Relaxed structures: amorphous As24Ga12Ge11.5Se52.5

A learned potential made each cell by melting and quenching, and set its density. DFT then relaxed only the atoms.

A cell of the glass (As19Ga9Ge9Se41), relaxed in r2SCAN-D3:
78
Lattice="13.0644 0 0 0 13.0644 0 0 0 13.0644" pbc="T T T"
As 2.567 1.873 0.348
Se 3.57 9.873 0.495
Se 1.552 6.331 0.86
Se 4.868 4.493 1.039
Ga 10.457 12.706 1.48
Se 9.096 10.752 1.649
As 5.667 1.163 1.917
Ge 11.125 3.523 1.932
Se 10.017 5.586 2.009
Se 9.393 1.757 2.127
As 3.295 0.409 2.226
Ga 12.693 10.034 2.284
Se 12.776 12.498 2.287
As 4.943 3.293 3.113
Se 4.139 6.891 3.386
Se 1.667 9.161 3.373
Se 2.805 2.313 3.649
Se 7.697 7.841 3.598
Se 11.26 8.681 3.596
Ge 7.879 10.172 3.625
Se 5.611 11.022 3.641
As 0.158 7.28 3.92
As 12.334 3.857 4.031
As 10.318 5.336 4.414
As 9.471 1.529 4.602
As 8.43 3.781 4.85
As 4.043 5.129 4.875
Se 11.765 1.881 5.149
Ge 5.683 7.999 5.102
Se 2.734 12.33 5.398
Se 6.121 1.271 5.543
Ga 1.434 10.36 5.516
Se 8.606 11.175 5.657
Ge 6.362 11.997 5.678
Se 12.249 10.998 5.909
Se 5.816 5.68 6.247
Ga 0.522 6.984 6.399
Se 1.047 4.638 6.859
Se 2.279 8.66 7.014
Se 8.67 3.763 7.218
Se 1.867 0.294 7.338
Se 5.161 11.117 7.544
Ga 7.301 1.781 7.609
As 12.683 12.509 7.687
Se 9.203 0.317 7.982
Se 11.888 7.82 7.977
Se 7.478 8.112 8.16
Ge 6.957 10.406 8.901
Ge 0.102 4.339 9.031
Ga 0.827 9.046 8.966
Se 11.823 2.326 9.145
As 5.136 7.536 9.053
Se 5.686 1.499 9.346
As 11.198 5.869 9.289
Se 13.007 11.098 9.662
As 8.784 11.862 9.73
Ge 9.051 7.473 10.063
Se 5.643 5.647 10.379
Se 2.212 7.841 10.432
Se 1.881 4.155 10.666
As 5.652 9.329 10.677
Ge 7.194 0.417 10.777
Ga 10.804 2.037 11.299
As 4.007 11.02 11.489
Se 11.653 6.429 11.57
Se 8.421 2.308 11.726
As 7.541 6.24 11.662
Se 1.924 0.229 11.751
Se 9.168 9.22 11.794
Se 10.975 12.766 12.139
Ge 0.465 5.152 12.235
Se 5.944 12.182 12.503
As 7.03 8.494 12.568
Ga 1.804 8.443 12.691
As 4.997 2.367 12.914
Se 12.78 9.735 12.924
Ga 0.171 12.166 12.886
Se 12.403 3 13.029

A cell of the glass (As20Ga10Ge9Se43), relaxed in r2SCAN-D3:
82
Lattice="13.2809 0 0 0 13.2809 0 0 0 13.2809" pbc="T T T"
As 12.933 4.794 0.187
Ga 6.895 0.745 0.377
Ge 12.568 13.092 0.487
Ge 6.408 7.777 0.588
As 3.878 7.248 0.767
Se 4.668 12.995 0.89
Se 9.923 8.344 1.117
As 8.257 3.938 1.19
Se 10.658 11.901 1.289
Ge 1.891 2.237 1.458
As 12.232 8.671 1.762
Ga 5.635 10.922 1.962
Se 8.386 1.663 2.223
Se 0.046 0.949 2.352
Se 5.074 3.05 2.41
Se 10.05 4.674 2.659
Se 6.868 7.134 2.838
As 3.929 0.91 2.856
Ge 9.254 6.894 2.868
Se 1.427 4.121 3.043
As 11.937 10.78 3.043
As 2.841 7.644 3.077
Se 3.753 10.015 3.298
Se 7.288 11.936 3.316
Se 12.488 7.347 3.747
Ge 6.776 2.096 3.981
Ga 3.563 4.205 4.069
As 9.814 9.977 4.058
Se 4.159 6.476 4.604
As 5.763 13.27 4.582
As 10.397 7.709 4.872
Se 11.613 2.043 5.442
Se 7.607 5.681 5.681
Ga 4.409 9.964 5.842
Ge 6.62 3.628 5.902
Se 6.648 9.251 5.942
Se 4.267 3.143 6.115
Ge 10.726 4.491 6.077
As 0.663 2.823 6.206
Se 9.928 11.247 6.163
Se 0.077 5.158 6.487
Se 2.481 8.628 6.465
Se 0.221 12.01 6.638
As 8.651 0.843 6.742
Se 3.899 11.977 7.03
Ge 1.981 10.712 7.44
Ga 7.9 10.646 7.457
As 10.969 1.153 7.624
As 7.829 7.277 7.841
Se 12.021 8.411 7.767
Ga 11.77 10.863 7.767
Se 7.666 2.758 7.879
As 5.339 6.705 8.136
Se 7.504 12.794 8.36
As 10.372 3.504 8.487
Se 0.871 2.435 8.567
Ge 12.834 4.47 8.856
Se 5.361 4.604 9.338
Se 9.186 5.935 9.377
Se 8.294 9.321 9.478
Ga 10.358 8.018 9.639
Se 1.365 6.108 9.736
Ga 0.178 8.279 9.723
Se 1.716 10.194 9.81
Se 4.61 8.038 10.006
Se 11.314 11.696 9.981
As 0.313 12.327 10.452
Ga 5.28 6.066 11.166
As 8.572 1.926 11.272
Se 11.881 8.235 11.472
Se 12.399 1.342 11.868
Se 10.98 4.916 12.044
Se 6.453 2.6 12.206
Ga 1.281 6.192 12.206
Se 8.465 12.973 12.219
Se 7.378 6.363 12.314
As 0.894 2.902 12.398
Se 0.765 11.558 12.711
Se 3.644 5.159 12.898
Se 2.147 8.399 12.946
As 10.072 2.934 13.076
Se 6.459 10.008 13.209

A cell of the glass (As18Ga10Ge9Se41), relaxed in r2SCAN-D3:
78
Lattice="13.0606 0 0 0 13.0606 0 0 0 13.0606" pbc="T T T"
As 10.535 4.047 0.17
Ge 10.807 10.873 0.281
As 12.461 5.705 0.368
Se 11.851 8.76 0.425
Ge 0.93 3.824 0.481
Ga 12.821 0.103 1.061
As 8.001 7.195 1.127
As 12.087 2.502 1.33
Se 2.071 0.431 1.434
Se 3.073 4.062 1.522
Se 6.655 3.546 1.607
As 4.358 9.697 1.615
As 1.85 10.075 1.673
As 7.599 13.04 1.906
Se 5.206 0.15 2.1
Se 7.755 10.556 2.072
Se 11.362 11.742 2.541
Se 9.273 5.916 2.73
Se 4.267 7.544 2.67
As 6.619 7.266 3.181
As 2.179 11.921 3.263
Se 1.047 8.634 3.45
As 7.206 4.841 3.541
As 4.648 11.357 3.488
Ga 12.312 3.166 3.692
Se 0.689 5.132 3.94
Ge 12.34 9.984 4.216
Se 12.806 1.005 4.571
Se 10.545 8.489 4.629
Se 8.273 0.462 4.976
Ge 2.64 2.921 4.985
As 8.952 11.242 5.101
Se 4.186 4.799 5.29
Se 10.77 3.95 5.55
Se 4.518 1.204 5.874
Ge 12.885 5.01 6.139
Se 12.923 11.062 6.261
Se 7.138 10.397 6.444
Ga 11.989 1.98 6.539
Ga 5.316 3.338 6.759
Ge 10.66 11.553 6.888
Ga 10.849 7.996 6.952
Se 7.684 3.511 7.073
Se 3.943 10.622 7.076
Ga 8.057 1.204 7.215
Se 0.929 3.245 7.333
Se 8.738 6.733 7.417
Se 12.854 6.891 7.58
Ga 4.306 12.877 7.838
Se 10.536 0.643 8.043
Ga 7.974 9.011 8.189
Se 10.33 9.838 8.586
Se 3.329 7.277 8.882
Se 6.644 0.255 8.976
Se 4.358 3.738 8.952
Ge 3.305 9.671 9.136
Se 2.591 0.631 9.258
Se 11.088 4.097 9.279
As 5.491 6.511 9.542
Ge 9.322 5.65 9.557
Se 1.049 10.233 9.706
Ga 6.045 2.432 9.973
Se 6.577 8.718 10.094
As 7.903 4.044 10.809
As 2.167 12.033 10.926
Se 4.268 10.784 10.982
As 10.07 2.833 11.085
As 11.917 8.263 11.142
Se 9.728 7.149 11.336
Se 1.684 3.285 11.354
Se 0.317 6.383 11.365
Se 4.871 5.946 11.967
Se 11.947 12.477 12.01
Se 5.226 1.83 12.158
Ge 3.812 3.69 12.349
Se 7.831 12.904 12.523
As 8.384 10.587 12.806
Ga 7.117 5.19 12.971

A cell of the glass (As19Ga9Ge9Se41), relaxed in r2SCAN-D3:
78
Lattice="13.0644 0 0 0 13.0644 0 0 0 13.0644" pbc="T T T"
As 4.425 12.063 0.158
As 6.143 2.271 0.285
As 12.33 3.689 0.33
Se 8.688 1.964 0.679
Ga 2.765 4.532 0.902
Se 4.533 6.355 0.917
As 9.321 11.835 1.227
Ga 3.761 8.687 1.316
Se 8.43 5.762 1.424
Se 11.725 11.455 1.407
As 8.793 9.395 1.503
Se 1.406 8.581 1.636
As 6.073 11.501 1.937
Ge 12.894 0.355 2.036
Ge 9.51 3.486 2.32
Ga 6.231 5.802 2.608
Ge 0.011 3.712 2.675
Se 2.322 3.293 2.901
Se 1.777 12.278 2.864
Se 5.101 9.611 3.014
Se 10.325 8.855 3.242
Se 5.266 0.222 3.293
As 0.702 10.14 3.309
Se 5.545 3.71 3.526
As 12.665 6.023 3.485
Ge 9.12 6.857 3.491
Se 11.97 1.814 3.676
As 7.683 2.956 4.23
Se 7.03 7.07 4.498
Se 9.162 12.375 4.565
Ga 7.139 0.558 4.725
Se 10.671 5.608 4.785
Se 2.326 9.633 5.161
Se 0.975 5.51 5.424
As 8.348 4.392 6.128
Ga 1.94 7.498 6.227
Se 12.017 10.67 6.248
Ge 11.56 0.14 6.526
Se 4.348 6.943 6.468
As 4.851 11.145 6.544
Se 3.089 12.834 6.463
Ga 8.548 11.611 6.749
Se 8.179 9.299 6.823
As 10.25 2.931 6.972
As 4.757 3.169 6.96
Se 6.511 12.931 7.111
Ge 1.298 10.66 7.322
As 11.633 8.41 7.364
Ge 3.067 4.987 7.481
Se 0.47 1.376 7.894
Se 6.701 4.218 7.863
As 10.834 5.064 8.18
Se 0.808 8.136 8.308
Se 10.067 12.581 8.477
Ga 4.908 7.756 8.689
Se 4.368 10.178 8.744
As 9.071 1.772 8.784
Ge 2.531 0.201 8.868
Se 0 4.776 8.975
Se 4.316 2.102 9.069
Ga 8.511 9.019 9.13
Se 10.832 8.626 9.59
Se 3.518 5.933 9.827
As 13.033 2.638 9.934
Se 6.941 7.313 9.971
Se 9.831 4.629 10.308
As 10.575 2.398 10.636
Se 7.726 10.794 10.66
Ga 4.534 3.903 10.806
Se 6.76 3.816 11.626
As 9.867 11.141 11.882
Se 6.086 0.216 11.974
Ge 6.836 8.84 12.086
Se 4.368 9.814 12.19
Se 3.393 2.74 12.523
Se 10.166 8.871 12.626
Se 0.825 5.418 12.87
Se 0.151 1.452 13.023

A cell of the glass (As19Ga9Ge9Se41), relaxed in r2SCAN-D3:
78
Lattice="13.0644 0 0 0 13.0644 0 0 0 13.0644" pbc="T T T"
Se 7.553 2.254 0.331
As 13.038 10.759 0.369
Se 11.793 6.516 0.499
Se 4.99 5.36 0.629
Ga 7.71 10.843 0.738
Se 5.509 12.064 1.034
Se 2.253 7.959 1.232
Se 9.596 12.214 1.188
Se 0.751 3.158 1.642
Se 7.31 8.664 1.579
As 6.467 3.67 1.822
Ge 12.043 4.752 2.015
Se 9.933 3.772 2.238
Se 4.475 2.306 2.468
Ga 5.754 0.286 3.065
Se 1.797 12.91 3.085
Ge 0.628 1.861 3.632
Se 3.209 5.713 3.61
As 7.149 9.022 3.907
As 6.828 6.541 3.981
Se 7.722 0.912 4.341
Se 11.588 1.251 4.421
Se 12.243 5.48 4.37
Ga 10.622 3.466 4.543
Ga 3.928 3.644 4.503
As 9.237 6.49 4.544
Se 9.494 8.898 4.577
Se 2.925 8.867 4.693
As 8.819 11.736 4.932
Se 4.851 12.01 4.905
Ga 1.463 5.241 5.173
Se 12.654 10.389 5.379
As 2.549 12.654 5.362
Se 1.844 2.791 5.536
Ge 5.721 6.148 6.125
As 1.851 10.346 6.21
Se 9.108 3.465 6.348
Se 5.412 3.78 6.321
Ge 6.288 0.356 6.539
Ge 3.651 7.478 6.521
As 7.299 11.059 6.78
As 12.46 12.29 6.84
Ge 9.144 5.782 6.904
As 10.016 12.818 6.877
Se 1.767 6.287 7.303
Se 7.21 6.734 7.893
Se 4.327 9.003 8.188
Se 12.215 4.326 8.282
Se 9.181 11.105 8.312
As 3.459 0.063 8.448
As 10.809 6.193 8.726
Se 1.396 1.305 8.868
Se 12.4 11.096 8.984
As 4.944 1.753 9.494
Se 7.831 3.497 9.561
As 11.697 2.453 9.684
Se 4.742 5.49 10.058
Ga 3.736 7.852 10.159
Ge 0.86 12.461 10.184
Se 6.452 13.057 10.249
As 9.378 1.779 10.297
Se 3.101 11.651 10.318
Ge 9.461 4.974 10.467
Se 1.373 8.253 10.829
Se 8.006 10.61 11.444
Se 3.836 1.853 11.713
As 10.783 3.312 11.732
Se 1.347 4.498 11.83
Ge 6.134 6.502 11.793
Se 5.247 8.652 11.84
Ga 3.661 4.278 11.917
As 10.062 11.762 11.912
Se 11.41 9.717 12.05
Se 8.464 6.485 12.053
Se 0.196 12.961 12.412
Ga 5.93 0.768 12.45
As 2.138 9.695 12.661
Ga 1.002 6.635 12.753

A cell of the glass (As18Ga10Ge9Se41), relaxed in r2SCAN-D3:
78
Lattice="13.0606 0 0 0 13.0606 0 0 0 13.0606" pbc="T T T"
Se 0.419 12.292 0.157
Se 7.98 6.929 0.41
Ge 9.984 4.005 0.478
Se 4.573 8.865 0.566
Ga 6.903 8.969 0.714
As 2.604 11.794 0.86
Se 10.845 1.88 1.143
Se 11.603 5.61 1.086
Ga 10.14 7.452 1.192
Ge 12.266 10.709 1.419
Se 7.891 3.694 1.605
As 8.541 1.35 1.693
Se 4.733 2.081 1.85
Se 2.529 5.654 2.197
Ga 4.12 7.394 2.344
Ge 2.921 0.577 2.355
Se 0.252 8.846 2.518
Se 10.838 11.968 2.822
Se 1.109 2.13 2.918
Se 7.046 10.074 2.942
Se 6.015 6.133 3.377
Se 9.987 8.025 3.671
Ga 9.348 10.436 3.75
Ga 7.567 7.897 4.016
Se 3.693 9.131 4.144
Se 10.653 4.312 4.339
Se 3.705 12.669 4.431
As 2.189 5.395 4.55
As 1.29 9.306 4.58
As 11.561 2.152 4.841
As 1.513 11.835 4.828
As 2.237 2.877 4.9
Ge 4.505 5.92 5.352
Ge 8.664 3.689 5.638
Se 8.325 11.518 5.701
As 0.198 3.085 6.339
As 4.376 8.16 6.359
Se 7.513 8.095 6.487
Se 12.12 12.169 6.73
Se 10.149 1.93 6.928
Se 5.479 4.436 6.907
As 2.229 11.073 7.097
Ge 9.797 12.584 7.14
As 9.93 7.482 7.219
Se 2.501 7.357 7.543
Ga 0.324 1.101 7.784
Se 9.193 5.095 7.805
Ga 6.985 6.064 7.828
As 13.017 10.18 7.845
Se 2.523 0.154 8.024
Se 7.226 1.979 9.006
Se 2.195 4.012 8.968
Se 9.88 8.578 9.177
As 7.077 12.656 9.231
Ge 4.586 2.588 9.477
Se 9.449 12.29 9.452
As 2.69 8.704 9.646
As 6.815 9.204 9.553
Se 4.541 10.153 9.598
Se 12.453 1.499 10.003
Se 12.415 6.601 9.974
Se 6.289 6.942 9.96
Se 12.925 10.83 10.114
Ge 1.44 2.37 10.603
Ge 1.396 5.567 10.665
Ga 12.763 8.643 11.204
Se 3.229 0.879 11.258
Ga 7.728 2.67 11.349
Se 9.484 4.266 11.251
As 3.197 7.032 11.388
Se 5.48 3.91 11.478
As 6.461 12.379 11.684
Se 7.696 10.25 11.775
As 8.477 0.573 12.377
Se 1.459 3.8 12.531
Se 1.556 8.23 12.682
Ga 3.862 2.666 12.802
Se 10.951 9.352 12.905
